Relaxed structures from a DFT study of HCOOH adsorbed on Si(111), with one CH3 on each top Si atom

They can include metastable forms and reference structures, such as a clean host or a free molecule. Learned potentials proposed many of the starting structures, and made any amorphous part.

A slab (C10H38O2Si54), relaxed in r2SCAN+rVV10 with the first 27 atoms held:
104
Lattice="11.531 0 0 -5.7655 9.9862 0 0 0 28" pbc="T T F"
H 1.919 1.111 5
H 5.762 1.111 5
H 9.606 1.111 5
H -0.003 4.44 5
H 3.841 4.44 5
H 7.684 4.44 5
H -1.925 7.769 5
H 1.919 7.769 5
H 5.762 7.769 5
Si 1.922 1.11 6.495
Si 5.766 1.11 6.495
Si 9.609 1.11 6.495
Si 0 4.438 6.495
Si 3.844 4.438 6.495
Si 7.687 4.438 6.495
Si -1.922 7.767 6.495
Si 1.922 7.767 6.495
Si 5.766 7.767 6.495
Si 0 0 7.28
Si 3.844 0 7.28
Si 7.687 0 7.28
Si -1.922 3.329 7.28
Si 1.922 3.329 7.28
Si 5.766 3.329 7.28
Si -3.844 6.657 7.28
Si 0 6.657 7.28
Si 3.844 6.657 7.28
Si -0.001 -0.001 9.628
Si 3.843 0.001 9.629
Si 7.687 0.001 9.629
Si -1.923 3.329 9.629
Si 1.922 3.328 9.629
Si 5.765 3.329 9.629
Si -3.845 6.659 9.628
Si 0.001 6.659 9.629
Si 3.845 6.658 9.628
Si 0 2.218 10.412
Si 3.844 2.219 10.416
Si 7.687 2.219 10.415
Si -1.922 5.549 10.411
Si 1.923 5.548 10.413
Si 5.766 5.548 10.415
Si -3.843 8.877 10.415
Si 0 8.877 10.415
Si 3.843 8.876 10.415
Si 0.001 2.213 12.762
Si 3.843 2.22 12.767
Si 7.686 2.218 12.765
Si 1.929 5.549 12.762
Si 5.764 5.547 12.765
Si -1.927 5.552 12.76
Si -3.845 8.879 12.765
Si 0 8.878 12.765
Si 3.844 8.875 12.766
Si 0 4.439 13.528
Si 1.924 1.111 13.562
Si 5.764 1.11 13.559
Si 9.608 1.109 13.555
Si 3.847 4.436 13.563
Si 7.687 4.437 13.555
Si -1.923 7.769 13.554
Si 1.921 7.766 13.556
Si 5.767 7.766 13.556
C 0.002 4.432 15.442
C 1.918 1.109 15.465
C 5.767 1.11 15.465
C 9.61 1.104 15.462
C 3.86 4.44 15.464
C 7.697 4.44 15.462
C -1.923 7.77 15.46
C 1.921 7.759 15.463
C 5.769 7.767 15.462
H 10.215 0.282 15.85
H 0.639 3.624 15.807
H -1.018 4.287 15.809
H 0.387 5.38 15.825
H 4.256 5.382 15.849
H 8.111 5.372 15.849
H -1.519 8.706 15.85
H 2.523 0.289 15.856
H 6.364 0.284 15.855
H 0.904 0.986 15.851
H 4.755 1.011 15.859
H 8.597 0.989 15.853
H 2.316 2.038 15.875
H 6.186 2.04 15.854
H 10.018 2.035 15.858
H 4.485 3.634 15.852
H 8.298 3.615 15.851
H 2.863 4.3 15.882
H 6.686 4.332 15.859
H 2.518 6.932 15.851
H 6.372 6.946 15.852
H -1.313 6.954 15.852
H -2.934 7.652 15.851
H 0.906 7.654 15.852
H 4.756 7.654 15.854
H 2.335 8.688 15.858
H 6.178 8.701 15.851
H -0.029 4.202 17.695
O 2.041 3.277 18.212
O -0.049 4.003 18.649
C 1.132 3.465 18.973
H 1.149 3.218 20.043

A slab (C10H38O2Si54), relaxed in r2SCAN+rVV10 with the first 27 atoms held:
104
Lattice="11.531 0 0 -5.7655 9.9862 0 0 0 28" pbc="T T F"
H 1.919 1.111 5
H 5.762 1.111 5
H 9.606 1.111 5
H -0.003 4.44 5
H 3.841 4.44 5
H 7.684 4.44 5
H -1.925 7.769 5
H 1.919 7.769 5
H 5.762 7.769 5
Si 1.922 1.11 6.495
Si 5.766 1.11 6.495
Si 9.609 1.11 6.495
Si 0 4.438 6.495
Si 3.844 4.438 6.495
Si 7.687 4.438 6.495
Si -1.922 7.767 6.495
Si 1.922 7.767 6.495
Si 5.766 7.767 6.495
Si 0 0 7.28
Si 3.844 0 7.28
Si 7.687 0 7.28
Si -1.922 3.329 7.28
Si 1.922 3.329 7.28
Si 5.766 3.329 7.28
Si -3.844 6.657 7.28
Si 0 6.657 7.28
Si 3.844 6.657 7.28
Si -0.001 0 9.629
Si 3.843 0 9.629
Si 7.687 0 9.629
Si 1.922 3.328 9.629
Si 5.765 3.328 9.629
Si 9.608 3.328 9.629
Si -3.845 6.658 9.628
Si 0 6.658 9.629
Si 3.845 6.658 9.628
Si 0 2.219 10.414
Si 3.844 2.218 10.416
Si 7.687 2.219 10.415
Si -1.922 5.548 10.411
Si 1.923 5.548 10.411
Si 5.766 5.547 10.414
Si -3.844 8.876 10.414
Si 0 8.877 10.415
Si 3.843 8.877 10.415
Si 0 2.209 12.764
Si 3.842 2.216 12.765
Si 7.685 2.216 12.765
Si -1.926 5.549 12.761
Si 1.925 5.546 12.76
Si 5.765 5.547 12.764
Si -3.845 8.877 12.763
Si -0.001 8.876 12.766
Si 3.842 8.874 12.766
Si -0.001 4.434 13.533
Si 1.924 1.106 13.562
Si 5.764 1.109 13.559
Si 9.607 1.107 13.557
Si 3.846 4.435 13.555
Si 7.687 4.436 13.554
Si -1.923 7.767 13.555
Si 1.92 7.764 13.557
Si 5.766 7.765 13.556
C 0.017 4.472 15.446
C 1.918 1.101 15.463
C 5.765 1.113 15.465
C 9.611 1.112 15.463
C 3.849 4.438 15.459
C 7.699 4.441 15.461
C -1.927 7.774 15.461
C 1.92 7.768 15.464
C 5.764 7.764 15.462
H 8.311 3.625 15.849
H 0.662 3.683 15.842
H 0.402 5.447 15.758
H 4.221 5.387 15.849
H 8.103 5.379 15.845
H -1.522 8.71 15.848
H 2.521 0.28 15.854
H 6.363 0.289 15.858
H 10.213 0.29 15.855
H 0.905 0.982 15.852
H 4.753 1.014 15.859
H 8.599 1.006 15.857
H 2.317 2.027 15.877
H 6.184 2.044 15.851
H 10.027 2.043 15.851
H 4.481 3.64 15.853
H -0.986 4.344 15.857
H 2.845 4.277 15.853
H 6.69 4.322 15.859
H 2.51 6.939 15.861
H 6.367 6.942 15.853
H -1.321 6.957 15.858
H -2.94 7.66 15.85
H 0.906 7.679 15.858
H 4.751 7.652 15.851
H 2.345 8.696 15.852
H 6.173 8.697 15.854
H 0.819 4.92 17.619
O 2.156 3.126 18.245
O 1.281 5.195 18.432
C 2.063 4.179 18.813
H 2.611 4.452 19.725

A slab (C10H38O2Si54), relaxed in r2SCAN+rVV10 with the first 27 atoms held:
104
Lattice="11.531 0 0 -5.7655 9.9862 0 0 0 28" pbc="T T F"
H 1.919 1.111 5
H 5.762 1.111 5
H 9.606 1.111 5
H -0.003 4.44 5
H 3.841 4.44 5
H 7.684 4.44 5
H -1.925 7.769 5
H 1.919 7.769 5
H 5.762 7.769 5
Si 1.922 1.11 6.495
Si 5.766 1.11 6.495
Si 9.609 1.11 6.495
Si 0 4.438 6.495
Si 3.844 4.438 6.495
Si 7.687 4.438 6.495
Si -1.922 7.767 6.495
Si 1.922 7.767 6.495
Si 5.766 7.767 6.495
Si 0 0 7.28
Si 3.844 0 7.28
Si 7.687 0 7.28
Si -1.922 3.329 7.28
Si 1.922 3.329 7.28
Si 5.766 3.329 7.28
Si -3.844 6.657 7.28
Si 0 6.657 7.28
Si 3.844 6.657 7.28
Si 0.001 0 9.629
Si 7.688 0 9.629
Si -1.921 3.329 9.629
Si 1.922 3.329 9.629
Si 5.767 3.329 9.629
Si -3.842 6.658 9.628
Si 0 6.659 9.628
Si 3.846 6.658 9.629
Si -1.921 9.985 9.628
Si 0.001 2.219 10.414
Si 3.845 2.218 10.411
Si 7.689 2.219 10.415
Si -1.92 5.548 10.415
Si 1.923 5.549 10.411
Si 5.768 5.548 10.414
Si -3.842 8.876 10.416
Si 0.002 8.877 10.416
Si 3.845 8.877 10.414
Si 0.001 2.218 12.764
Si 3.845 2.213 12.76
Si 7.691 2.22 12.764
Si -1.921 5.548 12.765
Si 5.774 5.55 12.763
Si 1.919 5.55 12.761
Si -3.843 8.873 12.766
Si 0 8.876 12.767
Si 3.848 8.875 12.764
Si 3.846 4.438 13.53
Si 1.923 1.107 13.554
Si 5.77 1.11 13.555
Si 9.612 1.107 13.556
Si 0.001 4.437 13.555
Si 7.692 4.436 13.561
Si -1.92 7.765 13.559
Si 1.926 7.768 13.555
Si 5.768 7.766 13.563
C 3.854 4.438 15.444
C 1.929 1.111 15.461
C 5.772 1.118 15.462
C 9.618 1.108 15.461
C 0.012 4.439 15.462
C 7.703 4.435 15.464
C -1.917 7.766 15.464
C 1.931 7.768 15.461
C 5.769 7.769 15.466
H 10.225 0.287 15.849
H 2.334 2.047 15.849
H 6.183 2.053 15.848
H 0.614 3.616 15.85
H 4.458 3.602 15.808
H 8.31 3.613 15.848
H 2.835 4.336 15.824
H 0.424 5.372 15.849
H 4.288 5.369 15.817
H 2.331 8.706 15.85
H 2.538 0.293 15.851
H 6.377 0.299 15.855
H 0.918 0.994 15.855
H 4.76 1.005 15.856
H 8.607 0.995 15.856
H 10.027 2.042 15.85
H -0.999 4.329 15.859
H 6.698 4.33 15.873
H 8.112 5.367 15.858
H 6.355 6.945 15.873
H -1.304 6.952 15.854
H 2.547 6.956 15.851
H -2.927 7.643 15.86
H 0.921 7.644 15.856
H 4.755 7.674 15.859
H -1.515 8.704 15.853
H 6.189 8.7 15.852
H 3.96 4.441 17.703
O 5.923 5.593 18.181
O 4.04 4.454 18.676
C 5.164 5.112 18.978
H 5.292 5.15 20.068
